Relaxed structures from a DFT study of Al on Mo's site at the 1/2⟨111⟩ screw dislocation in Mo (Im-3m)

They can include metastable forms and reference structures, such as a clean host or a free molecule. Learned potentials proposed many of the starting structures, and made any amorphous part.

The defect in the dipole's cell (AlMo692), relaxed in PBEsol with the first 510 atoms held:
693
Lattice="26.8772 -24.396 1.3538 26.8772 24.396 -1.3538 0 0 8.1315" pbc="T T T"
Mo 27.551 21.079 -1.038
Mo 37.763 12.198 -0.619
Mo 14.741 12.197 -0.55
Mo 18.612 9.994 -0.378
Mo 33.944 9.976 -0.445
Mo 18.611 14.401 -0.379
Mo 33.944 14.419 -0.445
Mo 18.619 5.584 -0.28
Mo 22.465 7.778 -0.258
Mo 30.125 7.75 -0.296
Mo 26.304 9.98 -0.275
Mo 22.466 12.197 -0.3
Mo 30.128 12.197 -0.337
Mo 26.304 14.414 -0.275
Mo 22.464 16.616 -0.258
Mo 30.125 16.645 -0.294
Mo 30.104 3.303 -0.164
Mo 26.291 5.543 -0.197
Mo 26.291 18.851 -0.195
Mo 30.104 21.093 -0.162
Mo 18.591 1.157 -0.052
Mo 9.552 3.385 -0.087
Mo 22.445 3.35 -0.132
Mo 44.13 5.527 -0.096
Mo 26.25 1.105 -0.048
Mo 26.25 23.29 -0.046
Mo 40.315 3.336 0.076
Mo 9.573 7.785 0.066
Mo 33.864 -3.379 0.217
Mo 18.54 -3.298 0.217
Mo 37.721 -1.165 0.218
Mo 14.756 -1.093 0.219
Mo 40.31 7.77 0.152
Mo 46.767 -3.369 0.291
Mo 13.46 5.582 0.335
Mo 13.452 9.99 0.295
Mo 36.489 9.981 0.348
Mo 36.489 14.414 0.348
Mo 42.921 -1.168 0.367
Mo 4.481 -1.073 0.375
Mo 50.574 -1.123 0.409
Mo 36.49 5.544 0.408
Mo 14.707 -5.544 0.492
Mo 46.715 1.072 0.525
Mo 8.275 1.167 0.533
Mo 17.328 7.789 0.514
Mo 32.672 7.75 0.537
Mo 17.321 12.197 0.467
Mo 32.672 12.197 0.495
Mo 32.671 16.646 0.538
Mo 37.745 -9.991 0.606
Mo 37.737 -5.582 0.565
Mo 21.183 9.991 0.593
Mo 28.854 9.975 0.601
Mo 25.027 12.197 0.622
Mo 21.183 14.403 0.593
Mo 28.854 14.42 0.602
Mo 10.887 -7.77 0.749
Mo 36.44 1.092 0.681
Mo 13.476 1.164 0.683
Mo 32.656 3.297 0.683
Mo 17.332 3.379 0.684
Mo 28.844 5.531 0.683
Mo 21.181 5.573 0.682
Mo 25.023 7.767 0.661
Mo 25.022 16.627 0.661
Mo 21.18 18.821 0.681
Mo 28.843 18.864 0.685
Mo 41.624 -7.786 0.834
Mo 10.882 -3.336 0.824
Mo 28.804 1.088 0.845
Mo 24.998 3.333 0.777
Mo 42.866 3.307 0.773
Mo 8.274 5.585 0.841
Mo 24.997 21.062 0.779
Mo 24.946 -1.106 0.948
Mo 21.143 1.14 0.86
Mo 42.856 7.758 0.922
Mo 7.066 -5.528 0.996
Mo 41.644 -3.385 0.987
Mo 32.605 -1.158 0.952
Mo 17.288 -1.068 1.019
Mo 45.495 -5.585 1.072
Mo 39.037 1.108 1.125
Mo 12.16 3.405 1.129
Mo 39.036 5.555 1.128
Mo 12.16 7.783 1.13
Mo 39.037 9.986 1.128
Mo 49.321 -3.351 1.222
Mo 7.031 -1.067 1.238
Mo 17.254 -5.528 1.26
Mo 36.428 -3.385 1.264
Mo 45.468 -1.158 1.301
Mo 35.217 7.758 1.334
Mo 16.033 9.992 1.327
Mo 35.216 12.198 1.302
Mo 16.033 14.403 1.326
Mo 35.217 16.638 1.335
Mo 36.449 -7.785 1.418
Mo 13.438 -3.337 1.432
Mo 3.176 1.141 1.397
Mo 49.269 1.088 1.41
Mo 16.046 5.584 1.418
Mo 31.4 9.973 1.448
Mo 31.4 14.422 1.449
Mo 13.434 -12.198 1.52
Mo 13.433 -7.771 1.506
Mo 35.207 3.307 1.482
Mo 31.394 5.524 1.536
Mo 19.9 7.787 1.502
Mo 23.747 9.985 1.53
Mo 19.897 12.197 1.456
Mo 27.58 12.197 1.513
Mo 23.747 14.409 1.53
Mo 19.899 16.607 1.502
Mo 31.394 18.871 1.538
Mo 40.328 -9.991 1.648
Mo 41.633 1.091 1.572
Mo 10.846 1.166 1.581
Mo 45.417 3.297 1.571
Mo 6.988 3.379 1.576
Mo 19.891 3.368 1.649
Mo 23.737 5.558 1.61
Mo 27.576 7.757 1.552
Mo 27.576 16.637 1.553
Mo 23.736 18.836 1.611
Mo 40.336 -5.583 1.687
Mo 31.358 1.073 1.729
Mo 16.045 1.166 1.726
Mo 27.551 3.316 1.671
Mo 27.551 21.079 1.672
Mo 27.5 -23.273 1.845
Mo 9.613 -5.544 1.763
Mo 27.5 -1.123 1.845
Mo 23.697 1.122 1.766
Mo 41.583 5.543 1.848
Mo 44.204 -7.79 1.866
Mo 35.151 -1.167 1.885
Mo 19.838 -1.074 1.882
Mo 10.861 5.582 1.923
Mo 41.585 9.981 1.909
Mo 44.208 -3.379 2.035
Mo 5.78 -3.297 2.04
Mo 40.35 -1.167 2.029
Mo 9.564 -1.092 2.039
Mo 15.989 -3.308 2.129
Mo 37.763 7.77 2.105
Mo 37.763 12.198 2.091
Mo 35.15 -5.585 2.193
Mo 1.927 -1.089 2.201
Mo 48.02 -1.142 2.214
Mo 37.759 3.336 2.178
Mo 14.747 7.785 2.193
Mo 14.741 12.197 2.161
Mo 15.98 -7.759 2.277
Mo 51.823 1.105 2.303
Mo 5.729 1.157 2.31
Mo 14.768 3.384 2.347
Mo 18.612 9.994 2.332
Mo 33.944 9.976 2.265
Mo 18.611 14.401 2.332
Mo 33.944 14.419 2.266
Mo 44.165 1.067 2.373
Mo 33.943 5.527 2.351
Mo 18.619 5.584 2.431
Mo 30.125 7.75 2.415
Mo 26.304 9.98 2.436
Mo 22.466 12.197 2.411
Mo 30.128 12.197 2.373
Mo 26.304 14.414 2.436
Mo 30.125 16.645 2.417
Mo 39.037 -12.198 2.483
Mo 12.16 -9.986 2.483
Mo 39.036 -7.784 2.481
Mo 12.16 -5.555 2.483
Mo 39.037 -3.406 2.482
Mo 12.159 -1.109 2.486
Mo 30.104 3.303 2.546
Mo 26.291 5.543 2.514
Mo 22.465 7.778 2.452
Mo 22.464 16.616 2.452
Mo 26.291 18.851 2.515
Mo 30.104 21.093 2.549
Mo 33.908 1.067 2.592
Mo 9.552 3.385 2.624
Mo 22.445 3.35 2.579
Mo 44.13 5.527 2.615
Mo 26.25 1.105 2.663
Mo 18.591 1.157 2.659
Mo 26.25 23.29 2.665
Mo 42.922 -5.586 2.769
Mo 8.331 -3.307 2.838
Mo 22.392 -1.089 2.766
Mo 30.053 -1.141 2.751
Mo 40.315 3.336 2.786
Mo 9.573 7.785 2.777
Mo 33.864 -3.379 2.928
Mo 18.54 -3.298 2.928
Mo 37.721 -1.165 2.929
Mo 14.756 -1.093 2.93
Mo 40.31 7.77 2.862
Mo 46.767 -3.369 3.001
Mo 13.46 5.582 3.046
Mo 13.452 9.99 3.005
Mo 42.921 -1.168 3.078
Mo 4.481 -1.073 3.086
Mo 50.574 -1.123 3.12
Mo 36.49 5.544 3.118
Mo 36.489 9.981 3.058
Mo 36.489 14.414 3.059
Mo 14.707 -5.544 3.203
Mo 46.715 1.072 3.236
Mo 8.275 1.167 3.243
Mo 17.328 7.789 3.224
Mo 32.672 7.75 3.247
Mo 17.321 12.197 3.178
Mo 32.672 12.197 3.205
Mo 32.671 16.646 3.249
Mo 37.745 -14.406 3.317
Mo 14.708 -9.982 3.263
Mo 37.745 -9.991 3.316
Mo 37.737 -5.582 3.276
Mo 21.183 9.991 3.303
Mo 28.854 9.975 3.312
Mo 25.027 12.197 3.332
Mo 21.183 14.403 3.303
Mo 28.854 14.42 3.313
Mo 36.441 1.092 3.392
Mo 13.476 1.164 3.394
Mo 32.656 3.297 3.394
Mo 17.332 3.379 3.394
Mo 28.844 5.531 3.393
Mo 21.181 5.573 3.393
Mo 25.023 7.767 3.371
Mo 25.022 16.627 3.372
Mo 21.18 18.821 3.392
Mo 28.844 18.864 3.396
Mo 10.887 -7.77 3.459
Mo 41.624 -7.786 3.545
Mo 10.882 -3.336 3.535
Mo 24.998 3.333 3.488
Mo 42.866 3.307 3.483
Mo 24.997 21.062 3.489
Mo 21.143 1.14 3.571
Mo 28.804 1.088 3.556
Mo 8.274 5.585 3.552
Mo 42.856 7.758 3.633
Mo 7.066 -5.528 3.707
Mo 41.644 -3.385 3.697
Mo 32.605 -1.158 3.663
Mo 17.288 -1.068 3.73
Mo 24.946 -1.106 3.658
Mo 45.495 -5.585 3.782
Mo 39.037 1.108 3.835
Mo 12.16 3.405 3.839
Mo 39.036 5.555 3.839
Mo 12.16 7.783 3.84
Mo 39.037 9.986 3.839
Mo 49.321 -3.351 3.932
Mo 7.031 -1.067 3.949
Mo 17.254 -5.528 3.97
Mo 36.429 -3.385 3.975
Mo 45.468 -1.158 4.011
Mo 35.217 7.758 4.045
Mo 16.033 9.992 4.037
Mo 35.216 12.198 4.013
Mo 16.033 14.403 4.036
Mo 35.217 16.638 4.045
Mo 36.449 -7.785 4.129
Mo 13.438 -3.337 4.143
Mo 3.176 1.141 4.108
Mo 49.269 1.088 4.12
Mo 16.046 5.584 4.129
Mo 13.434 -12.198 4.23
Mo 13.433 -7.771 4.217
Mo 35.207 3.307 4.193
Mo 31.394 5.524 4.246
Mo 19.9 7.787 4.213
Mo 23.747 9.985 4.24
Mo 31.4 9.973 4.158
Mo 19.897 12.197 4.166
Mo 27.58 12.197 4.223
Mo 23.747 14.409 4.24
Mo 31.4 14.422 4.159
Mo 19.899 16.607 4.212
Mo 31.394 18.871 4.248
Mo 41.633 1.091 4.283
Mo 10.846 1.166 4.292
Mo 45.417 3.297 4.281
Mo 6.988 3.379 4.286
Mo 23.737 5.558 4.321
Mo 27.576 7.757 4.262
Mo 27.576 16.637 4.264
Mo 23.736 18.836 4.321
Mo 40.328 -9.991 4.359
Mo 40.336 -5.583 4.398
Mo 31.358 1.073 4.439
Mo 16.045 1.166 4.437
Mo 27.551 3.316 4.381
Mo 19.891 3.368 4.359
Mo 27.551 21.079 4.383
Mo 9.613 -5.544 4.473
Mo 23.697 1.122 4.476
Mo 27.5 -23.273 4.556
Mo 44.204 -7.79 4.576
Mo 35.151 -1.167 4.596
Mo 19.838 -1.074 4.593
Mo 27.5 -1.123 4.556
Mo 41.583 5.543 4.558
Mo 10.861 5.582 4.634
Mo 41.585 9.981 4.619
Mo 44.209 -3.379 4.746
Mo 40.351 -1.167 4.739
Mo 9.564 -1.092 4.749
Mo 5.78 -3.298 4.751
Mo 15.989 -3.308 4.839
Mo 37.763 7.77 4.815
Mo 37.763 12.198 4.802
Mo 35.15 -5.585 4.903
Mo 1.927 -1.089 4.911
Mo 48.02 -1.142 4.924
Mo 37.759 3.336 4.889
Mo 14.747 7.785 4.903
Mo 14.741 12.197 4.871
Mo 15.98 -7.759 4.987
Mo 51.823 1.105 5.013
Mo 5.729 1.157 5.021
Mo 18.612 9.994 5.043
Mo 33.944 9.976 4.976
Mo 18.611 14.401 5.042
Mo 33.944 14.419 4.976
Mo 44.165 1.067 5.083
Mo 14.768 3.384 5.058
Mo 33.943 5.527 5.062
Mo 18.619 5.584 5.141
Mo 30.125 7.75 5.125
Mo 26.304 9.98 5.146
Mo 22.466 12.197 5.121
Mo 30.128 12.197 5.084
Mo 26.304 14.414 5.146
Mo 30.125 16.645 5.127
Mo 39.037 -12.198 5.193
Mo 12.16 -9.986 5.193
Mo 39.036 -7.784 5.192
Mo 12.16 -5.555 5.193
Mo 39.037 -3.406 5.193
Mo 12.159 -1.109 5.196
Mo 26.291 5.543 5.224
Mo 22.465 7.778 5.163
Mo 22.464 16.616 5.163
Mo 26.291 18.851 5.226
Mo 33.908 1.067 5.302
Mo 30.104 3.303 5.257
Mo 9.552 3.385 5.334
Mo 22.445 3.35 5.289
Mo 44.13 5.527 5.325
Mo 30.104 21.093 5.259
Mo 26.25 1.105 5.373
Mo 18.591 1.157 5.369
Mo 26.25 23.29 5.375
Mo 42.922 -5.586 5.48
Mo 8.331 -3.307 5.549
Mo 22.392 -1.089 5.476
Mo 30.053 -1.141 5.462
Mo 40.315 3.336 5.497
Mo 9.573 7.785 5.487
Mo 33.864 -3.379 5.638
Mo 18.54 -3.298 5.638
Mo 37.721 -1.164 5.639
Mo 14.756 -1.093 5.64
Mo 40.31 7.77 5.573
Mo 46.767 -3.369 5.712
Mo 13.452 9.99 5.716
Mo 42.921 -1.168 5.788
Mo 4.481 -1.073 5.796
Mo 50.574 -1.123 5.83
Mo 36.49 5.544 5.829
Mo 13.46 5.582 5.756
Mo 36.489 9.981 5.769
Mo 36.489 14.414 5.769
Mo 14.707 -5.544 5.913
Mo 46.715 1.072 5.946
Mo 17.328 7.789 5.935
Mo 17.321 12.197 5.888
Mo 32.672 12.197 5.916
Mo 37.745 -14.406 6.027
Mo 14.708 -9.982 5.973
Mo 37.745 -9.991 6.027
Mo 37.737 -5.582 5.986
Mo 8.275 1.167 5.954
Mo 32.672 7.75 5.958
Mo 21.183 9.991 6.014
Mo 28.854 9.975 6.022
Mo 25.027 12.197 6.043
Mo 21.183 14.403 6.014
Mo 28.854 14.42 6.024
Mo 32.671 16.646 5.96
Mo 36.44 1.092 6.102
Mo 13.476 1.164 6.105
Mo 32.656 3.297 6.104
Mo 17.332 3.379 6.105
Mo 28.844 5.531 6.104
Mo 21.181 5.573 6.103
Mo 25.023 7.767 6.082
Mo 25.022 16.627 6.083
Mo 21.18 18.821 6.103
Mo 28.844 18.864 6.107
Mo 10.887 -7.77 6.17
Mo 10.882 -3.336 6.245
Mo 24.998 3.333 6.198
Mo 42.866 3.307 6.194
Mo 24.997 21.062 6.2
Mo 41.624 -7.786 6.255
Mo 21.143 1.14 6.281
Mo 28.804 1.088 6.266
Mo 8.274 5.585 6.262
Mo 42.856 7.758 6.343
Mo 7.066 -5.528 6.417
Mo 41.644 -3.385 6.408
Mo 32.605 -1.158 6.374
Mo 17.288 -1.068 6.44
Mo 24.946 -1.106 6.369
Mo 45.495 -5.585 6.493
Mo 39.037 1.108 6.546
Mo 39.036 5.555 6.55
Mo 39.037 9.986 6.549
Mo 49.321 -3.351 6.643
Mo 12.16 3.405 6.55
Mo 12.16 7.783 6.551
Mo 17.254 -5.528 6.681
Mo 36.428 -3.385 6.685
Mo 45.468 -1.158 6.722
Mo 7.031 -1.067 6.659
Mo 16.033 9.992 6.748
Mo 35.216 12.198 6.724
Mo 16.033 14.403 6.747
Mo 36.449 -7.785 6.839
Mo 3.176 1.141 6.819
Mo 49.269 1.088 6.83
Mo 16.046 5.584 6.839
Mo 35.217 7.758 6.756
Mo 35.217 16.638 6.756
Mo 13.434 -12.198 6.941
Mo 13.433 -7.771 6.927
Mo 13.438 -3.337 6.854
Mo 35.207 3.307 6.903
Mo 19.9 7.787 6.924
Mo 31.4 9.973 6.869
Mo 19.897 12.197 6.877
Mo 27.58 12.197 6.934
Mo 31.4 14.422 6.87
Mo 19.899 16.607 6.923
Mo 41.633 1.091 6.994
Mo 10.846 1.166 7.003
Mo 45.417 3.297 6.992
Mo 6.988 3.379 6.997
Mo 31.394 5.524 6.957
Mo 23.737 5.558 7.032
Mo 27.576 7.757 6.973
Mo 23.747 9.985 6.951
Mo 23.747 14.409 6.951
Mo 27.576 16.637 6.974
Mo 23.736 18.836 7.032
Mo 31.394 18.871 6.959
Mo 40.328 -9.991 7.069
Mo 40.336 -5.583 7.108
Mo 31.358 1.073 7.149
Mo 16.045 1.166 7.148
Mo 27.551 3.316 7.092
Mo 19.891 3.368 7.07
Mo 9.613 -5.544 7.184
Mo 23.697 1.122 7.187
Mo 27.5 -23.273 7.266
Mo 44.204 -7.79 7.287
Mo 35.152 -1.167 7.306
Mo 19.838 -1.074 7.304
Mo 27.5 -1.123 7.266
Mo 41.583 5.543 7.269
Mo 10.861 5.582 7.345
Mo 41.585 9.981 7.329
Mo 40.351 -1.167 7.449
Mo 44.209 -3.379 7.457
Mo 5.78 -3.297 7.462
Mo 15.989 -3.308 7.55
Mo 9.564 -1.092 7.46
Mo 37.763 7.77 7.526
Mo 35.15 -5.585 7.614
Mo 1.927 -1.089 7.622
Mo 48.02 -1.142 7.634
Mo 37.759 3.336 7.599
Mo 14.747 7.785 7.614
Mo 15.98 -7.759 7.698
Mo 51.823 1.105 7.724
Mo 5.729 1.157 7.732
Mo 44.165 1.067 7.793
Mo 14.768 3.384 7.769
Mo 33.943 5.527 7.772
Mo 39.037 -12.198 7.903
Mo 12.16 -9.986 7.904
Mo 39.036 -7.784 7.902
Mo 12.16 -5.555 7.904
Mo 39.037 -3.406 7.904
Mo 12.159 -1.109 7.907
Mo 33.908 1.067 8.012
Mo 42.922 -5.586 8.191
Mo 22.392 -1.089 8.187
Mo 30.053 -1.141 8.172
Mo 8.33 -3.307 8.26
Mo 37.745 -14.406 8.737
Mo 14.708 -9.982 8.684
Mo 4.431 3.367 0.609
Mo 46.68 5.525 0.719
Mo 28.752 -3.351 1.032
Mo 24.905 -18.851 1.096
Mo 24.905 -5.546 1.097
Mo 21.093 -3.306 1.065
Mo 32.578 -18.812 1.182
Mo 21.073 -16.645 1.194
Mo 28.731 -16.615 1.159
Mo 24.91 -14.385 1.195
Mo 21.07 -12.198 1.237
Mo 28.695 -12.198 1.22
Mo 24.91 -10.01 1.195
Mo 21.073 -7.752 1.196
Mo 28.731 -7.781 1.159
Mo 32.578 -5.584 1.18
Mo 17.253 -14.42 1.345
Mo 32.584 -14.401 1.278
Mo 17.252 -9.977 1.345
Mo 32.583 -9.995 1.277
Mo 36.454 -12.198 1.451
Mo 23.645 -21.079 1.939
Mo 23.645 -3.318 1.941
Mo 27.46 -18.834 2
Mo 27.46 -5.562 2.001
Mo 31.307 -3.367 1.962
Mo 23.621 -16.638 2.054
Mo 31.294 -16.607 2.109
Mo 27.462 -14.433 2.067
Mo 23.59 -12.198 2.087
Mo 27.462 -9.963 2.067
Mo 23.621 -7.758 2.056
Mo 31.293 -7.789 2.108
Mo 19.803 -5.526 2.076
Mo 19.799 -14.421 2.162
Mo 31.301 -12.198 2.152
Mo 19.8 -9.976 2.163
Mo 35.163 -14.403 2.286
Mo 15.979 -12.199 2.309
Mo 35.163 -9.993 2.285
Mo 47.969 3.301 2.418
Mo 26.199 -21.062 2.832
Mo 26.198 -3.335 2.834
Mo 22.355 -18.862 2.928
Mo 30.014 -18.819 2.928
Mo 26.174 -16.631 2.949
Mo 30.014 -5.577 2.928
Mo 22.354 -5.535 2.93
Mo 22.34 -14.422 3.009
Mo 30.016 -14.406 3.018
Al 26.175 -12.197 2.991
Mo 22.34 -9.974 3.01
Mo 30.016 -9.99 3.018
Mo 26.173 -7.765 2.95
Mo 18.526 -16.646 3.072
Mo 33.869 -16.606 3.098
Mo 18.529 -12.198 3.114
Mo 33.871 -12.198 3.144
Mo 18.526 -7.751 3.074
Mo 33.868 -7.79 3.097
Mo 4.429 3.369 3.319
Mo 46.68 5.524 3.43
Mo 28.753 -21.045 3.742
Mo 28.752 -3.351 3.742
Mo 24.905 -18.848 3.807
Mo 24.905 -5.548 3.809
Mo 21.091 -3.302 3.775
Mo 32.578 -18.811 3.892
Mo 21.074 -16.644 3.905
Mo 28.733 -16.617 3.872
Mo 24.88 -14.438 3.898
Mo 28.758 -12.198 3.926
Mo 24.88 -9.958 3.899
Mo 21.074 -7.752 3.907
Mo 28.732 -7.779 3.872
Mo 32.577 -5.585 3.89
Mo 32.582 -14.401 3.989
Mo 21.07 -12.198 3.951
Mo 32.582 -9.995 3.989
Mo 17.254 -14.42 4.055
Mo 17.254 -9.978 4.056
Mo 36.458 -12.198 4.161
Mo 23.645 -21.08 4.649
Mo 27.46 -18.835 4.711
Mo 27.46 -5.561 4.712
Mo 31.305 -3.37 4.672
Mo 23.645 -3.317 4.651
Mo 23.622 -16.636 4.769
Mo 31.295 -16.608 4.82
Mo 27.431 -14.38 4.772
Mo 23.65 -12.198 4.789
Mo 27.431 -10.016 4.773
Mo 23.621 -7.76 4.77
Mo 31.295 -7.788 4.819
Mo 19.802 -5.525 4.786
Mo 19.798 -14.422 4.873
Mo 31.297 -12.198 4.864
Mo 19.798 -9.975 4.874
Mo 35.164 -14.403 4.995
Mo 15.983 -12.198 5.019
Mo 35.164 -9.993 4.994
Mo 47.97 3.304 5.129
Mo 26.199 -21.061 5.543
Mo 26.198 -3.335 5.545
Mo 22.351 -18.867 5.639
Mo 30.016 -18.821 5.64
Mo 30.015 -5.575 5.639
Mo 22.351 -5.529 5.641
Mo 26.176 -16.628 5.662
Mo 22.341 -14.419 5.722
Mo 30.013 -14.407 5.731
Mo 26.169 -12.198 5.731
Mo 22.341 -9.977 5.723
Mo 30.013 -9.989 5.732
Mo 26.176 -7.767 5.663
Mo 18.527 -16.646 5.783
Mo 33.868 -16.605 5.81
Mo 18.526 -12.198 5.826
Mo 18.527 -7.751 5.785
Mo 33.867 -7.791 5.808
Mo 33.877 -12.198 5.856
Mo 4.429 3.37 6.031
Mo 46.678 5.524 6.142
Mo 28.753 -21.047 6.452
Mo 24.904 -18.849 6.515
Mo 24.904 -5.548 6.516
Mo 21.093 -3.306 6.486
Mo 28.751 -3.349 6.452
Mo 32.58 -18.812 6.601
Mo 21.075 -16.645 6.613
Mo 28.726 -16.607 6.576
Mo 24.89 -14.42 6.6
Mo 28.737 -12.198 6.626
Mo 24.889 -9.976 6.601
Mo 21.075 -7.752 6.615
Mo 28.726 -7.79 6.576
Mo 32.58 -5.584 6.599
Mo 32.582 -14.399 6.697
Mo 21.08 -12.198 6.654
Mo 32.582 -9.998 6.697
Mo 17.252 -14.421 6.764
Mo 17.251 -9.976 6.765
Mo 36.455 -12.198 6.871
Mo 23.646 -21.082 7.361
Mo 27.462 -18.833 7.424
Mo 27.461 -5.563 7.425
Mo 31.305 -3.37 7.384
Mo 23.645 -3.315 7.363
Mo 23.627 -16.628 7.483
Mo 31.293 -16.607 7.532
Mo 27.452 -14.415 7.498
Mo 23.611 -12.198 7.516
Mo 27.452 -9.981 7.498
Mo 23.626 -7.768 7.485
Mo 31.293 -7.788 7.532
Mo 19.801 -5.524 7.498
Mo 19.799 -14.42 7.585
Mo 31.287 -12.198 7.58
Mo 19.799 -9.977 7.586
Mo 35.165 -14.404 7.708
Mo 15.983 -12.198 7.73
Mo 35.165 -9.992 7.707
Mo 47.97 3.304 7.84
Mo 26.199 -21.061 8.252
Mo 22.353 -18.864 8.347
Mo 30.018 -18.824 8.348
Mo 30.017 -5.572 8.347
Mo 22.353 -5.533 8.35
Mo 26.199 -3.335 8.254
Mo 26.172 -16.629 8.367
Mo 22.343 -14.422 8.427
Mo 30.015 -14.402 8.437
Mo 26.169 -12.198 8.381
Mo 22.343 -9.974 8.428
Mo 30.015 -9.994 8.437
Mo 26.172 -7.767 8.368
Mo 18.526 -16.646 8.493
Mo 33.868 -16.606 8.519
Mo 18.522 -12.198 8.534
Mo 18.526 -7.752 8.495
Mo 33.867 -7.791 8.517
Mo 33.875 -12.198 8.564
Mo 28.753 -21.046 9.164
